Relaxed structures from a DFT study of these cases:
- (tert-butylimido)tris(dimethylamido)tantalum adsorbed on methylated amorphous SiO2 (a model of SiOCH), with 2.8 Si-CH3 and 1.4 OH per nm²
- the reaction O-H* + Ta(NtBu)(NMe2)3 → O-Ta(NtBu)(NMe2)2* + HNMe2 (Ta(NtBu)(NMe2)3 = (tert-butylimido)tris(dimethylamido)tantalum) on methylated amorphous SiO2 (a model of SiOCH), with 2.8 Si-CH3 and 1.4 OH per nm²
- the reaction O-H* + Ta(NtBu)(NMe2)3 → O-Ta(NHtBu)(NMe2)3* (Ta(NtBu)(NMe2)3 = (tert-butylimido)tris(dimethylamido)tantalum) on methylated amorphous SiO2 (a model of SiOCH), with 2.8 Si-CH3 and 1.4 OH per nm²

They can include metastable forms and reference structures, such as a clean host or a free molecule. Learned potentials proposed many of the starting structures, and made any amorphous part.

A slab (C12H40N3O56Si29Ta), relaxed in r2SCAN+rVV10 with the first 34 atoms held:
141
Lattice="12.0481 0 0 -0.1842 12.0409 0 0 0 35" pbc="T T F"
H 6.495 8.504 6
H 1.397 2.37 6.221
H 5.891 4.253 6.189
H 11.44 11.547 6.236
O 0.269 11.591 6.618
O 0.771 2.226 6.933
O 8.161 3.645 7.092
H 10.633 4.226 7.212
Si 6.606 3.958 7.436
Si 6.571 8.685 7.449
Si 0.771 0.764 7.654
O 7.192 10.182 7.743
H 2.94 4.14 7.884
Si 9.444 3.98 8.027
O 5.941 2.668 8.147
O 7.549 7.546 8.092
O 5.076 8.57 8.086
O 2.237 0.405 8.21
O 6.488 5.182 8.481
O 9.145 0.083 8.704
O 11.695 0.874 8.784
O 9.067 5.368 8.81
O 3.884 10.753 8.875
O 9.703 2.679 8.951
Si 7.654 6.183 8.968
Si 7.948 10.878 9.001
Si 3.326 0.06 9.346
Si 10.2 1.178 9.301
Si 4.285 9.267 9.312
O 8.806 9.659 9.647
O 2.968 8.441 9.835
O 6.863 11.426 10.101
O 5.329 9.28 10.562
O 2.308 11.819 10.685
Si 3.015 4.298 9.331
O 3.008 5.893 9.468
O 4.472 1.165 9.662
Si 5.366 2.516 9.669
O 4.385 3.748 9.988
O 1.805 3.596 10.153
O 7.308 6.461 10.518
Si 2.848 7.023 10.58
O 6.536 2.63 10.808
O 10.325 1.088 10.903
Si 9.205 9.482 11.212
O 1.408 6.793 11.293
O 11.728 3.264 11.538
O 10.685 10.023 11.478
O 4.136 7.031 11.58
Si 1.3 3.314 11.669
O 9.02 7.969 11.719
Si 7.095 11.469 11.714
Si 10.468 2.336 11.924
O 9.041 3.159 11.866
Si 4.97 8.399 11.917
Si 7.579 2.415 12.033
Si 7.676 7.092 11.952
Si 2.004 0.292 12.133
O 7.933 0.85 12.058
O 8.179 10.353 12.096
O 1.966 1.926 12.216
O 0.315 11.828 12.333
O 6.41 7.964 12.517
O 1.688 4.574 12.646
O 5.867 11.269 12.746
Si 1.16 6.121 12.756
Si 11.431 10.604 12.787
O 3.979 9.245 12.87
O 8.008 5.969 13.04
O 0.266 9.353 13.3
O 2.737 11.609 13.256
O 10.761 1.822 13.411
O 11.7 6.123 13.361
O 7.072 2.761 13.536
H 9.226 3.889 13.737
O 1.931 7.172 13.744
O 10.392 11.24 13.872
Si 3.353 10.276 13.957
Si 1.134 8.478 14.353
Si 5.964 11.252 14.411
Si 10.327 0.702 14.496
O 9.18 4.277 14.621
Si 8.509 5.769 14.578
H 7.063 9.119 14.711
H 8.277 10.392 14.742
O 8.77 0.999 14.817
O 6.223 0.733 14.934
Si 7.384 1.863 14.9
Si 11.309 6.467 14.942
O 2.266 9.497 14.886
O 4.53 10.715 14.947
O 9.719 6.801 14.97
C 7.269 10.133 15.058
H 3.029 1.297 15.235
H 6.235 5.466 15.439
O 0.066 7.842 15.393
H 4.09 2.65 15.638
H 2.331 2.892 15.563
H 11.47 4.141 15.735
C 7.11 6.046 15.736
H 6.835 7.103 15.716
O 11.197 0.865 15.817
C 3.12 2.193 15.851
H 0.893 5.071 16.089
C 11.849 5.11 16.062
H 7.224 10.135 16.151
C 7.277 2.775 16.49
H 6.381 3.392 16.55
H 8.152 3.392 16.674
H 7.367 5.79 16.764
H 11.503 5.289 17.083
H 3.779 11.947 17.12
H 10.777 9.16 17.242
C 2.993 1.833 17.336
H 7.21 2.022 17.279
Ta 0.044 0.629 17.524
H 5.062 1.215 17.561
N 1.698 1.26 17.581
H 1.136 9.009 17.622
H 9.931 10.67 17.564
C 4.063 0.808 17.726
H 2.373 3.823 17.94
C 10.746 10.026 17.914
N -0.031 10.737 17.904
H 4.127 3.557 18.017
C 3.15 3.097 18.19
H 2.01 10.434 18.222
H 9.338 0.597 18.339
C 1.075 9.881 18.284
H 3.957 0.541 18.78
N 11.096 1.608 18.931
H 10.482 9.677 18.923
C 9.697 1.269 19.126
H 9.069 2.168 19.089
H 3.067 2.852 19.251
H 0.952 9.509 19.311
H 0.551 2.818 19.729
H 10.966 3.516 19.816
C 11.549 2.588 19.897
H 9.524 0.776 20.093
H 11.431 2.218 20.925

A slab (C4H20O56Si29), relaxed in r2SCAN+rVV10 with the first 34 atoms held:
109
Lattice="12.0481 0 0 -0.1842 12.0409 0 0 0 35" pbc="T T F"
H 6.495 8.504 6
H 1.397 2.37 6.221
H 5.891 4.253 6.189
H 11.44 11.547 6.236
O 0.269 11.59 6.618
O 0.771 2.226 6.933
O 8.161 3.645 7.092
H 10.634 4.226 7.212
Si 6.606 3.958 7.436
Si 6.571 8.685 7.449
Si 0.771 0.764 7.654
O 7.192 10.182 7.744
H 2.94 4.14 7.884
Si 9.444 3.98 8.027
O 5.941 2.668 8.148
O 7.549 7.546 8.092
O 5.076 8.57 8.086
O 2.237 0.405 8.21
O 6.488 5.182 8.481
O 9.145 0.083 8.704
O 11.695 0.874 8.784
O 9.067 5.368 8.81
O 3.884 10.753 8.875
O 9.703 2.679 8.951
Si 7.654 6.183 8.968
Si 7.948 10.878 9
Si 3.326 0.06 9.346
Si 10.2 1.178 9.301
Si 4.285 9.267 9.312
O 8.806 9.659 9.647
O 2.968 8.441 9.835
O 6.863 11.426 10.101
O 5.329 9.28 10.562
O 2.308 11.819 10.685
Si 3.014 4.297 9.332
O 3.009 5.892 9.471
O 4.473 1.164 9.663
Si 5.367 2.515 9.67
O 4.383 3.745 9.99
O 1.801 3.596 10.152
O 7.306 6.465 10.516
Si 2.849 7.024 10.582
O 6.537 2.627 10.81
O 10.325 1.085 10.903
Si 9.202 9.48 11.211
O 1.408 6.794 11.294
O 11.728 3.256 11.548
O 10.682 10.027 11.471
O 4.136 7.033 11.584
Si 1.299 3.316 11.668
O 9.018 7.968 11.72
Si 7.093 11.466 11.715
Si 10.469 2.326 11.932
O 9.043 3.151 11.875
Si 4.968 8.402 11.919
Si 7.578 2.412 12.039
Si 7.673 7.092 11.952
Si 2.008 0.296 12.131
O 7.932 0.846 12.064
O 8.181 10.354 12.097
O 1.967 1.929 12.217
O 0.318 11.831 12.333
O 6.408 7.968 12.517
O 1.688 4.575 12.644
O 5.864 11.262 12.744
Si 1.159 6.122 12.757
Si 11.44 10.598 12.775
O 3.972 9.249 12.867
O 7.999 5.963 13.034
O 0.282 9.348 13.273
O 2.736 11.622 13.264
O 10.765 1.8 13.417
O 11.7 6.128 13.36
O 7.072 2.759 13.54
H 9.212 3.892 13.735
O 1.935 7.171 13.745
O 10.419 11.228 13.887
Si 3.353 10.282 13.956
Si 1.135 8.477 14.344
Si 5.965 11.246 14.41
Si 10.315 0.685 14.502
O 9.173 4.28 14.619
Si 8.501 5.771 14.574
H 7.054 9.111 14.713
H 8.274 10.375 14.723
O 8.777 1.013 14.836
O 6.226 0.727 14.927
Si 7.378 1.866 14.911
Si 11.299 6.484 14.939
O 2.255 9.51 14.88
O 4.529 10.713 14.949
O 9.708 6.81 14.953
C 7.269 10.125 15.052
H 6.239 5.439 15.442
O 0.056 7.862 15.378
C 7.099 6.045 15.727
H 6.798 7.094 15.682
H 11.424 4.173 15.778
O 11.145 0.86 15.881
H 11.975 0.393 15.982
H 0.877 5.073 16.074
C 11.834 5.139 16.072
H 7.241 10.137 16.144
C 7.239 2.767 16.5
H 6.31 3.333 16.561
H 8.079 3.428 16.69
H 7.36 5.82 16.761
H 11.518 5.352 17.095
H 7.211 2.006 17.284

A slab (C14H47N4O56Si29Ta), relaxed in r2SCAN+rVV10 with the first 34 atoms held:
151
Lattice="12.0481 0 0 -0.1842 12.0409 0 0 0 35" pbc="T T F"
H 6.495 8.504 6
H 1.397 2.37 6.221
H 5.891 4.253 6.189
H 11.44 11.547 6.236
O 0.269 11.59 6.618
O 0.771 2.226 6.933
O 8.161 3.645 7.092
H 10.634 4.226 7.212
Si 6.606 3.958 7.436
Si 6.571 8.685 7.449
Si 0.771 0.764 7.654
O 7.192 10.182 7.744
H 2.94 4.14 7.884
Si 9.444 3.98 8.027
O 5.941 2.668 8.148
O 7.549 7.546 8.092
O 5.076 8.57 8.086
O 2.237 0.405 8.21
O 6.488 5.182 8.481
O 9.145 0.083 8.704
O 11.695 0.874 8.784
O 9.067 5.368 8.81
O 3.884 10.753 8.875
O 9.703 2.679 8.951
Si 7.654 6.183 8.968
Si 7.948 10.878 9
Si 3.326 0.06 9.346
Si 10.2 1.178 9.301
Si 4.285 9.267 9.312
O 8.806 9.659 9.647
O 2.968 8.441 9.835
O 6.863 11.426 10.101
O 5.329 9.28 10.562
O 2.308 11.819 10.685
Si 3.018 4.298 9.33
O 3.03 5.894 9.459
O 4.476 1.161 9.662
Si 5.369 2.512 9.669
O 4.381 3.739 9.993
O 1.798 3.613 10.151
O 7.308 6.467 10.515
Si 2.856 7.02 10.572
O 6.544 2.628 10.801
O 10.323 1.085 10.905
Si 9.198 9.488 11.216
O 1.409 6.78 11.268
O 10.666 10.058 11.485
O 11.735 3.24 11.556
O 4.136 7.031 11.583
Si 1.304 3.314 11.667
O 9.022 7.972 11.723
Si 7.086 11.468 11.715
Si 10.47 2.317 11.947
O 9.048 3.15 11.876
Si 4.971 8.4 11.918
Si 7.583 2.414 12.031
Si 7.677 7.094 11.95
Si 2.007 0.3 12.129
O 7.928 0.846 12.063
O 8.16 10.345 12.099
O 1.996 1.935 12.204
O 0.307 11.869 12.335
O 6.411 7.964 12.518
O 1.686 4.576 12.646
Si 1.151 6.121 12.732
O 5.852 11.27 12.741
Si 11.422 10.643 12.788
O 3.981 9.242 12.875
O 7.997 5.958 13.03
O 2.736 11.606 13.248
O 11.682 6.128 13.318
O 0.288 9.392 13.256
O 10.752 1.817 13.442
O 7.061 2.768 13.525
O 1.914 7.178 13.721
H 9.223 3.874 13.794
O 10.402 11.255 13.903
Si 3.352 10.278 13.955
Si 1.127 8.497 14.311
Si 5.953 11.259 14.406
Si 10.323 0.716 14.563
Si 8.483 5.778 14.574
O 9.136 4.281 14.666
H 7.064 9.135 14.709
H 8.271 10.414 14.724
O 8.753 1.026 14.843
O 6.199 0.742 14.919
H 1.19 1.185 14.904
Si 7.36 1.875 14.896
Si 11.289 6.492 14.892
O 9.7 6.813 14.936
O 2.259 9.497 14.877
H 1.827 2.831 15.011
O 4.522 10.72 14.952
C 7.268 10.151 15.051
O 0.029 7.879 15.327
H 2.885 1.455 15.359
H 6.19 5.579 15.427
C 1.858 1.831 15.466
C 7.095 6.105 15.733
H 6.878 7.175 15.735
H 11.417 4.202 15.835
O 11.175 0.852 15.888
H 0.9 5.087 15.972
C 11.861 5.176 16.041
H 7.237 10.16 16.143
H 6.308 3.494 16.404
C 7.155 2.81 16.463
H 8.045 3.367 16.743
H 11.147 10.666 16.729
H 7.34 5.816 16.756
N 1.466 1.889 16.866
H 10.275 8.635 17.049
H 2.439 3.734 17.129
H 11.624 5.465 17.067
H 6.929 2.076 17.24
H 0.77 8.64 17.434
H 3.436 2.328 17.51
C 2.415 2.731 17.576
Ta 11.999 0.877 17.729
N 11.391 10.961 17.67
C 10.169 8.916 18.099
H 9.231 9.465 18.213
H 2.462 11.87 18.378
H 10.072 3.977 18.513
C 0.602 8.974 18.456
N 10.632 1.95 18.647
H 2.149 2.833 18.627
C 11.35 9.781 18.555
H 9.191 0.427 18.745
H 11.811 3.687 18.678
H 10.107 8.001 18.693
H 8.542 2.074 18.834
H 1.45 9.584 18.765
C 10.826 3.342 18.997
C 9.372 1.427 19.139
H 0.558 8.092 19.103
C 2.382 0.154 19.385
N 1.052 0.739 19.415
H 3.139 0.874 19.724
C 11.125 10.189 20.008
H 10.743 3.494 20.083
H 10.248 10.834 20.102
H 2.259 11.325 20.055
H 9.366 1.376 20.238
H -0.062 10.722 20.404
H 10.963 9.299 20.618
C 0.754 1.198 20.755
H 11.773 1.543 20.829
H 1.424 2.021 21.048
H 0.899 0.398 21.495

A slab (C14H47N4O56Si29Ta), relaxed in r2SCAN+rVV10 with the first 34 atoms held:
151
Lattice="12.0481 0 0 -0.1842 12.0409 0 0 0 35" pbc="T T F"
H 6.495 8.504 6
H 1.397 2.37 6.221
H 5.891 4.253 6.189
H 11.44 11.547 6.236
O 0.269 11.59 6.618
O 0.771 2.226 6.933
O 8.161 3.645 7.092
H 10.634 4.226 7.212
Si 6.606 3.958 7.436
Si 6.571 8.685 7.449
Si 0.771 0.764 7.654
O 7.192 10.182 7.744
H 2.94 4.14 7.884
Si 9.444 3.98 8.027
O 5.941 2.668 8.148
O 7.549 7.546 8.092
O 5.076 8.57 8.086
O 2.237 0.405 8.21
O 6.488 5.182 8.481
O 9.145 0.083 8.704
O 11.695 0.874 8.784
O 9.067 5.368 8.81
O 3.884 10.753 8.875
O 9.703 2.679 8.951
Si 7.654 6.183 8.968
Si 7.948 10.878 9
Si 3.326 0.06 9.346
Si 10.2 1.178 9.301
Si 4.285 9.267 9.312
O 8.806 9.659 9.647
O 2.968 8.441 9.835
O 6.863 11.426 10.101
O 5.329 9.28 10.562
O 2.308 11.819 10.685
Si 3.018 4.297 9.329
O 3.031 5.894 9.449
O 4.472 1.161 9.659
Si 5.365 2.511 9.666
O 4.383 3.741 9.993
O 1.801 3.61 10.153
O 7.313 6.462 10.518
Si 2.855 7.017 10.565
O 6.539 2.612 10.796
O 10.321 1.09 10.906
Si 9.2 9.488 11.216
O 1.402 6.777 11.25
O 11.73 3.251 11.544
O 10.664 10.065 11.5
O 4.137 7.022 11.573
Si 1.3 3.317 11.668
O 9.025 7.971 11.72
Si 7.089 11.467 11.713
O 9.03 3.163 11.845
Si 10.455 2.34 11.928
Si 4.97 8.391 11.911
Si 7.578 2.412 12.025
Si 7.682 7.09 11.953
Si 2.008 0.299 12.135
O 7.93 0.843 12.082
O 8.159 10.341 12.098
O 1.984 1.936 12.213
O 0.31 11.863 12.353
O 6.409 7.956 12.516
O 1.678 4.582 12.643
Si 1.144 6.129 12.72
O 5.851 11.255 12.729
Si 11.396 10.664 12.813
O 3.967 9.235 12.853
O 8.013 5.964 13.04
O 11.678 6.141 13.312
O 0.224 9.406 13.332
O 2.744 11.612 13.257
O 10.708 1.865 13.436
O 7.05 2.774 13.513
O 1.908 7.201 13.691
H 9.223 3.866 13.857
Si 3.358 10.267 13.945
O 10.352 11.317 13.886
Si 1.117 8.495 14.327
Si 5.968 11.238 14.391
Si 10.293 0.767 14.557
Si 8.48 5.794 14.593
O 9.091 4.281 14.719
H 7.142 9.144 14.672
H 8.304 10.459 14.74
O 6.201 0.723 14.897
O 8.748 1.109 14.931
Si 7.312 1.904 14.904
Si 11.302 6.469 14.9
O 2.263 9.494 14.872
O 4.548 10.673 14.936
O 9.716 6.806 14.953
C 7.304 10.158 15.039
H 6.185 5.62 15.433
O 0.071 7.829 15.367
H 11.485 4.134 15.678
C 7.084 6.159 15.729
H 6.863 7.227 15.692
O 11.269 0.907 15.811
H 3.004 0.343 15.909
H 1.722 2.372 15.901
H 0.919 5.067 15.959
C 11.875 5.104 15.985
H 7.248 10.145 16.131
H 6.012 3.436 16.247
C 6.933 2.873 16.414
H 10.918 9.542 16.598
H 7.716 3.557 16.718
H 11.066 1.045 16.77
H 7.319 5.906 16.764
C 3.1 0.383 16.999
C 1.878 2.444 16.987
H 11.577 5.284 17.02
H 4.067 0.855 17.223
H 6.742 2.17 17.226
H 2.792 3.03 17.158
H 1.034 2.978 17.418
H 1.292 8.922 17.379
H 2.951 11.395 17.369
H 9.853 3.13 17.456
N 1.998 1.127 17.583
C 10.786 9.918 17.617
H 10.054 10.724 17.6
H 8.661 0.852 17.804
H 10.384 9.091 18.221
N -0.011 10.399 18.179
C 0.976 9.342 18.339
C 9.913 3.211 18.544
N 11.173 1.144 18.635
Ta 0.668 0.2 18.708
H 10.797 3.802 18.792
C 8.773 0.993 18.881
H 9.027 3.74 18.906
H 0.568 8.521 18.946
H 1.865 9.719 18.854
C 10.027 1.822 19.184
H 8.857 0.009 19.347
H 7.874 1.483 19.265
H 3.093 1.341 20.273
N 1.447 0.071 20.539
C 10.184 1.971 20.702
H 11.101 2.517 20.932
C 2.584 0.796 21.069
H 9.336 2.509 21.134
H 11.774 10.812 21.147
H 10.246 0.987 21.17
H 3.306 0.109 21.534
C 0.574 11.356 21.569
H 2.278 1.518 21.839
H 1.246 10.622 22.034
H 0.193 12.011 22.366
